Relaxed crystal structures

Sr2Ca3Bi4 (P21/c), relaxed in r2SCAN+rVV10:
{"group": "P2_1/c", "cell": {"a": 9.059, "b": 8.544, "c": 8.483, "beta": 113.06}, "sites": [["Sr", "4e", 0.3181, 0.1844, 0.4529], ["Ca", "2a", 0, 0, 0], ["Ca", "4e", 0.2762, 0.65, 0.2801], ["Bi", "4e", 0.0036, 0.1285, 0.628], ["Bi", "4e", 0.4019, 0.5416, 0.6754]]}

BaLaBi (I4/mmm), relaxed in r2SCAN+rVV10:
{"group": "I4/mmm", "cell": {"a": 4.981, "c": 19.119}, "sites": [["Ba", "4e", 0, 0, 0.1776], ["La", "4c", 0, 0.5, 0], ["Bi", "4e", 0, 0, 0.3718]]}

Ca3Bi2 (P-3m1), relaxed in r2SCAN+rVV10:
{"group": "P-3m1", "cell": {"a": 5.201, "c": 7.466}, "sites": [["Ca", "1a", 0, 0, 0], ["Ca", "2d", "1/3", "2/3", 0.6621], ["Bi", "2d", "1/3", "2/3", 0.2199]]}

TbBi (Fm-3m), relaxed in r2SCAN+rVV10:
{"group": "Fm-3m", "cell": {"a": 6.298}, "sites": [["Tb", "4a", 0, 0, 0], ["Bi", "4b", 0.5, 0.5, 0.5]]}

TbBi (Pm-3m), relaxed in r2SCAN+rVV10:
{"group": "Pm-3m", "cell": {"a": 3.865}, "sites": [["Tb", "1a", 0, 0, 0], ["Bi", "1b", 0.5, 0.5, 0.5]]}
